Relaxed structures: amorphous Sr54Si40Al6 oxide

A learned potential made each cell by melting and quenching, and set its density. DFT then relaxed only the atoms.

A cell of the glass (Al2O47Si13Sr18), relaxed in r2SCAN:
80
Lattice="10.7232 0 0 0 10.7232 0 0 0 10.7232" pbc="T T T"
Sr 5.163 0.174 0.105
O 3.545 7.129 0.123
O 8.746 5.332 0.208
Sr 9.326 7.859 0.402
O 6.611 2.122 0.925
O 2.257 4.905 0.976
O 3.097 9.955 0.963
O 9.07 10.424 1.116
O 7.092 7.588 1.24
O 3.383 1.781 1.334
O 0.987 0.667 1.396
Si 2.555 0.488 1.844
Sr 0.051 4.607 1.878
Sr 4.077 3.898 2.201
Al 10.397 10.542 2.204
O 5.799 9.709 2.278
Sr 7.512 5.202 2.428
Sr 3.321 8.175 2.526
O 9.579 6.615 2.623
Si 6.476 8.274 2.578
O 0.247 8.913 2.603
Sr 7.411 0.984 2.917
O 5.452 7.112 3.115
O 2.75 0.034 3.425
O 0.884 2.886 3.432
O 8.985 3.247 3.37
Si 10.57 7.574 3.414
O 1.264 6.735 3.541
O 9.916 0.721 3.662
O 5.903 3.593 3.739
O 7.58 8.531 3.836
Si 10.194 2.346 3.992
O 3.183 5.004 4.266
Si 2.145 6.115 4.8
O 9.932 7.981 4.888
Al 3.377 0.277 5.047
O 4.28 1.816 5.103
Si 5.681 2.73 5.101
Si 8.282 7.754 5.108
O 7.836 6.213 5.178
O 3.082 7.425 5.167
Sr 5.335 6.055 5.258
O 6.884 1.678 5.367
O 10.229 2.372 5.633
Sr 1.927 3.186 5.62
O 1.211 5.521 5.935
O 4.149 9.63 5.874
O 2.088 0.627 6.229
Sr 8.402 3.899 6.234
Sr 10.395 10.644 6.225
O 5.677 3.829 6.32
O 7.991 8.588 6.484
Si 3.485 8.257 6.593
Sr 5.91 0.323 7.32
O 4.609 7.325 7.304
O 2.106 8.437 7.396
O 8.485 0.034 7.809
Si 2.379 0.898 7.863
O 2.67 2.501 7.932
Sr 0.449 6.534 7.97
Si 8.234 9.155 8.062
Sr 4.388 4.097 8.302
O 9.417 4.853 8.299
O 3.58 0.06 8.557
O 0.96 0.596 8.637
O 9.558 8.469 8.684
O 6.863 9.04 8.924
O 2.439 5.252 9.149
O 5.596 2.071 9.211
O 7.906 3.162 9.543
Sr 1.943 9.188 9.708
Si 9.139 4.273 9.778
Sr 9.443 1.022 9.873
Sr 5.767 7.029 9.89
Sr 1.879 2.826 10.234
Si 6.433 2.968 10.285
O 10.332 3.324 10.387
O 5.683 4.414 10.5
O 0.939 6.973 10.491
Si 2.32 6.078 10.55

A cell of the glass (Al2O47Si13Sr18), relaxed in r2SCAN:
80
Lattice="10.7232 0 0 0 10.7232 0 0 0 10.7232" pbc="T T T"
Si 4.574 1.337 0.238
O 6.309 7.752 0.412
Sr 0.866 0.714 0.472
Sr 6.017 5.11 0.582
O 9.532 5.508 0.589
O 2.107 8.864 0.623
O 5.182 2.769 0.688
O 1.428 6.154 0.734
Sr 2.754 3.832 0.895
Sr 8.837 8.024 1.296
Al 9.367 3.426 1.399
Si 0.054 5.694 1.599
O 4.448 0.527 1.739
O 7.66 0.084 1.775
O 10.241 10.046 1.927
O 7.821 4.028 2.064
O 0.235 4.162 2.139
O 4.154 5.194 2.167
O 1.974 1.745 2.409
Sr 5.68 9.077 2.356
Si 9.087 0.296 2.508
O 9.498 1.873 2.483
O 10.536 6.842 2.669
Sr 6.588 2.195 2.903
Al 3.383 1.046 3.086
Sr 1.464 8.571 3.117
O 7.927 8.218 3.416
Si 4.301 5.961 3.565
O 5.601 6.921 3.614
O 4.292 2.211 4.126
Sr 7.756 5.569 4.088
O 3.017 6.818 4.054
O 3.162 10.323 4.099
O 8.905 10.643 4.136
Sr 0.505 2.635 4.184
Si 7.915 9.352 4.529
O 4.759 4.784 4.715
O 6.406 9.868 4.776
Si 3.888 3.459 5.161
O 2.318 3.833 5.248
O 7.413 2.919 5.336
O 9.736 6.245 5.557
O 1.43 9.02 5.608
Si 2.514 10.234 5.654
Sr 1.483 6.271 5.86
O 8.666 8.801 5.889
O 1.718 0.906 5.958
Sr 5.115 7.917 6.036
Sr 5.68 0.927 6.282
O 9.956 2.565 6.399
O 7.297 6.625 6.379
Si 8.799 7.221 6.399
Sr 10.182 10.719 6.462
Si 8.331 2.548 6.65
O 4.374 2.987 6.643
O 3.743 10.016 6.722
O 7.951 1.002 7.147
O 3.646 6.266 7.224
Sr 5.901 4.86 7.55
Sr 2.146 2.703 7.598
O 9.641 7.49 7.819
O 7.882 3.466 7.936
O 1.528 5.005 8.279
O 5.792 8.276 8.487
Si 2.934 5.799 8.602
O 10.225 10.095 8.822
Sr 9.563 4.83 8.982
Si 9.725 8.595 9.027
Sr 3.895 9.484 9.208
O 7.222 6.113 9.318
O 2.489 7.267 9.325
O 3.93 4.946 9.544
Sr 7.934 1.017 9.638
Si 6.797 7.659 9.576
O 8.206 8.649 9.64
O 5.511 0.474 9.962
O 10.694 7.85 10.132
O 3.07 1.468 10.26
O 9.679 2.659 10.562
Si 1.531 7.571 10.604

A cell of the glass (Al2O46Si13Sr17), relaxed in r2SCAN:
78
Lattice="10.6186 0 0 0 10.6186 0 0 0 10.6186" pbc="T T T"
O 6.482 0.546 0.104
O 8.444 6.549 0.207
O 4.494 6.043 0.331
Si 8.027 10.596 0.49
O 9.076 1.221 0.755
O 5.378 2.864 0.768
Si 4.689 7.539 0.876
O 3.192 8.344 0.865
Al 9.701 2.827 0.98
O 0.189 5.538 1.016
O 8.533 4.123 1.271
Si 9.163 5.659 1.343
O 0.754 8.839 1.79
Sr 3.13 4.742 1.908
O 7.937 9.753 1.86
Si 2.25 8.395 2.265
O 0.19 2.756 2.381
O 5.258 7.653 2.385
Sr 5.431 10.241 2.393
Si 5.393 2.667 2.476
O 4.112 1.724 2.783
O 9.001 6.129 2.86
O 2.292 6.897 2.942
O 6.743 1.944 2.952
O 5.28 4.199 2.95
Sr 10.053 10.484 3.008
O 2.943 9.439 3.285
Sr 7.405 7.785 3.486
Sr 7.618 4.125 3.902
Si 0.508 3.071 3.956
O 1.936 3.917 4.23
Sr 0.36 6.474 4.382
O 0.798 1.58 4.593
O 9.47 8.46 4.634
O 10.012 3.942 4.694
Sr 4.203 7.265 4.743
Sr 3.312 0.611 4.777
O 5.71 9.493 4.752
O 6.548 6.285 5.238
O 9.447 0.169 5.722
Si 2.612 3.994 5.8
O 3.791 5.067 5.87
Si 9.195 9.202 6.018
O 1.882 7.678 6.132
Al 0.322 0.972 6.183
O 3.11 2.517 6.295
Si 6.09 9.768 6.3
O 7.442 4.056 6.354
O 1.584 10.374 6.538
O 7.677 9.202 6.636
O 6.113 0.709 6.714
Si 7.03 5.644 6.66
O 1.517 4.443 6.904
Sr 5.403 3.048 7.041
Si 1.3 8.834 7.084
O 8.378 6.365 7.216
O 10.24 8.766 7.213
Sr 9.789 4.388 7.314
O 5.188 8.869 7.303
O 10.509 1.928 7.531
O 5.953 5.628 7.927
Sr 8.264 1.022 8.009
Sr 2.855 6.179 8.124
Sr 1.985 2.448 8.643
O 1.863 8.649 8.592
Sr 7.202 7.863 8.783
O 6.697 2.655 9.141
O 0.405 5.916 9.052
Sr 3.98 9.699 9.202
O 4.295 1.489 9.382
O 8.553 9.811 9.789
Si 5.681 1.872 10.125
O 10.483 3.42 10.103
O 2.252 4.415 10.167
Si 0.703 4.849 10.203
Sr 10.533 8.112 10.159
Sr 6.512 4.881 10.327
O 5.546 8.435 10.461

A cell of the glass (Al2O47Si13Sr18), relaxed in r2SCAN:
80
Lattice="10.7232 0 0 0 10.7232 0 0 0 10.7232" pbc="T T T"
Sr 9.79 0.905 0.379
O 0.03 7.792 0.55
O 1.792 1.127 0.706
Si 3.431 0.956 0.903
Sr 3.22 7.519 0.884
O 7.032 1.674 0.978
Sr 5.424 3.579 1.144
O 7.314 5.348 1.092
O 3.845 10.093 1.117
Sr 6.4 9.77 1.201
Sr 1.442 3.402 1.708
O 5.605 7.372 1.723
O 8.294 7.76 1.675
Si 7.045 6.653 1.945
Si 9.876 8.233 1.914
O 10.028 9.794 2.116
O 3.789 1.919 2.175
Si 7.368 1.791 2.551
O 9.001 1.979 2.643
O 1.695 5.337 3.075
O 10.458 7.286 3.134
Sr 1.577 10.361 3.113
O 6.996 0.344 3.241
O 6.567 2.953 3.348
O 2.335 7.841 3.268
O 7.082 6.337 3.594
Si 1.2 6.753 3.713
O 0.611 1.873 3.781
Si 9.761 1.967 4.12
Sr 4.117 6.254 4.191
Sr 4.696 1.66 4.561
O 8.09 8.749 4.577
Si 7.174 7.44 4.839
Al 7.631 10.45 4.812
O 9.497 3.363 4.864
O 2.905 0.191 4.981
O 9.081 0.751 5.019
O 5.636 7.961 5.008
O 3.455 3.79 5.309
O 1.126 6.496 5.337
Sr 7.428 4.228 5.364
Sr 1.024 3.909 5.504
O 6.129 10.624 5.739
O 7.771 6.573 6.051
Al 5.329 9.165 6.251
O 1.007 9.472 6.259
O 4.896 5.641 6.406
Si 2.427 10.247 6.355
Sr 9.858 7.863 6.452
Si 4.349 4.131 6.616
O 5.563 3.065 6.744
O 3.616 9.107 6.718
Sr 10.222 0.453 7.399
O 8.381 9.63 7.425
O 2.43 0.534 7.635
Sr 2.385 7.103 7.609
O 0.183 3.013 7.667
O 5.946 8.609 7.79
O 3.343 4.243 7.997
Sr 6.51 6.151 8.255
O 8.674 4.469 8.446
Si 7.347 9.135 8.566
O 0.124 7.335 8.679
Si 9.742 3.285 8.8
O 8.942 1.863 8.967
Sr 6.533 2.008 8.958
Sr 2.059 2.384 9.149
Sr 4.037 9.956 9.122
O 4.033 6.46 9.35
O 7.845 7.817 9.374
O 5.485 4.238 9.531
Si 3.995 4.855 9.471
O 10.538 9.938 9.578
O 6.71 10.281 9.555
O 2.125 8.559 9.748
Si 0.495 8.508 9.76
O 4.185 1.451 10.249
O 10.541 3.53 10.251
Sr 9.253 5.971 10.277
O 3.091 4.353 10.72

A cell of the glass (Al2O46Si13Sr17), relaxed in r2SCAN:
78
Lattice="10.6186 0 0 0 10.6186 0 0 0 10.6186" pbc="T T T"
Si 4.502 7.876 0.201
Si 1.646 0.378 0.348
Sr 5.897 3.881 0.344
Sr 0.768 7.686 0.321
O 1.147 1.974 0.499
Si 2.137 3.375 0.508
Sr 4.837 0.552 0.736
O 3.647 3.023 0.963
O 8.773 3.251 0.982
O 3.12 8.307 0.952
O 7.659 6.168 1.17
Si 8.25 1.75 1.295
O 5.545 7.664 1.528
O 6.677 1.819 1.742
O 1.418 4.206 1.74
O 2.107 10.617 1.918
Si 6.356 6.414 2.148
Sr 9.79 5.092 2.203
O 9.169 0.89 2.302
O 5.412 5.149 2.292
Al 3.098 9.246 2.487
O 10.595 7.693 2.718
Sr 0.923 1.933 3.1
O 4.536 9.996 3.131
Sr 3.213 4.809 3.207
O 2.698 7.933 3.599
O 6.946 6.687 3.679
Sr 5.583 1.448 3.973
Al 1.082 7.445 4.03
Sr 9.405 9.663 4
O 3.207 2.658 4.267
O 10.244 3.616 4.352
O 1.119 5.731 4.474
Si 7.446 5.681 4.948
O 9.113 5.899 4.938
Sr 4.787 8.136 4.854
O 7.134 4.106 4.959
O 7.478 0.403 5.208
O 0.266 0.745 5.158
Si 10.517 4.937 5.209
O 0.612 8.249 5.545
Sr 8.89 2.302 5.875
Si 3.438 2.777 5.871
O 4.817 2.007 6.287
O 6.791 6.35 6.268
O 3.603 4.318 6.366
Si 7.233 10.08 6.501
Si 0.967 0.908 6.608
O 8.431 9.005 6.592
O 5.746 9.453 6.574
O 2.224 1.966 6.654
O 3.063 7.852 6.715
O 0.022 4.816 6.808
Si 1.586 8.481 6.863
O 1.711 10.119 7.072
Sr 5.996 4.06 7.235
Sr 9.315 6.876 7.321
O 10.462 1.344 7.676
O 7.366 0.285 7.949
Sr 4.1 0.241 7.963
Sr 2.367 5.627 7.972
O 7.933 2.811 8.14
O 0.803 7.837 8.151
Sr 6.082 7.634 8.32
Si 7.269 1.586 8.949
Sr 9.533 9.937 8.863
O 5.743 1.902 9.339
O 7.208 5.448 9.264
Sr 10.107 3.319 9.392
O 8.31 7.793 9.561
O 1.87 4.091 9.715
O 4.354 6.581 9.864
O 2.884 0.41 9.972
O 5.113 9.116 9.968
Si 8.233 6.294 10.196
O 8.184 1.115 10.264
O 9.76 5.753 10.303
O 0.457 10.005 10.581

A cell of the glass (Al2O47Si13Sr18), relaxed in r2SCAN:
80
Lattice="10.7232 0 0 0 10.7232 0 0 0 10.7232" pbc="T T T"
O 4.119 4.418 0.143
O 10.375 7.261 0.459
O 7.794 7.803 0.549
Sr 6.854 10.161 0.479
O 10.251 3.107 0.576
O 4.952 1.192 0.898
O 1.467 1.334 1.198
Si 1.545 10.374 1.228
Sr 5.512 6.395 1.293
O 3.16 10.094 1.269
Sr 8.578 4.708 1.448
O 8.767 0.415 1.602
Si 0.519 2.558 1.741
Sr 1.272 6.121 1.784
Si 4.383 0.174 2.081
Sr 3.938 3.321 2.286
O 1.408 3.735 2.37
O 3.527 5.806 2.443
O 0.791 9.681 2.421
O 5.485 9.762 2.463
O 6.375 4.465 2.752
Sr 9.378 8.666 2.813
Si 8.945 1.165 3.029
O 10.454 1.919 3.062
O 7.992 2.523 3.164
O 9.625 6.103 3.16
O 3.787 1 3.341
Si 7.069 3.653 3.952
Si 3.429 5.831 4.059
O 8.851 0.176 4.28
O 1.855 6.341 4.295
O 4.628 6.729 4.607
Sr 1.241 10.582 4.589
O 3.456 4.314 4.695
Si 8.956 6.1 4.657
O 8.136 4.642 4.785
Sr 5.624 8.87 4.82
Sr 0.922 3.923 4.873
O 7.972 7.374 4.877
O 10.699 8.62 4.948
O 6.2 2.991 5.13
Al 0.822 7.216 5.423
O 3.344 9.678 5.608
Sr 4.144 1.642 5.71
O 10.225 6.021 5.726
O 1.703 1.778 6.074
Sr 5.479 5.312 6.402
Sr 8.948 9.204 6.538
Sr 8.126 2.173 6.627
O 6.726 10.414 6.665
O 1.879 7.619 6.769
O 10.381 3.152 6.919
Si 3.146 8.695 6.877
O 4.552 7.844 7.074
O 10.206 0.54 7.163
Si 0.535 1.791 7.214
O 4.971 1.148 8.056
O 7.443 4.18 8.055
Si 6.202 0.068 8.154
O 4.138 4.639 8.29
O 6.649 6.707 8.345
O 2.847 9.455 8.258
O 1.075 1.928 8.749
Al 5.285 7.793 8.657
O 7.383 0.839 9.019
Si 7.453 5.468 9.031
Sr 0.156 4.235 9.083
O 5.776 9.454 9.055
Sr 1.236 7.962 9.227
O 9.353 8.721 9.175
O 8.966 6.065 9.419
Sr 3.043 0.637 9.554
Si 3.597 5.353 9.639
Sr 5.71 2.976 9.653
Sr 9.867 0.517 9.785
O 1.984 5.629 9.78
O 4.292 6.9 9.831
Si 9.067 7.561 10.276
O 6.899 4.982 10.477
O 1.077 9.994 10.474
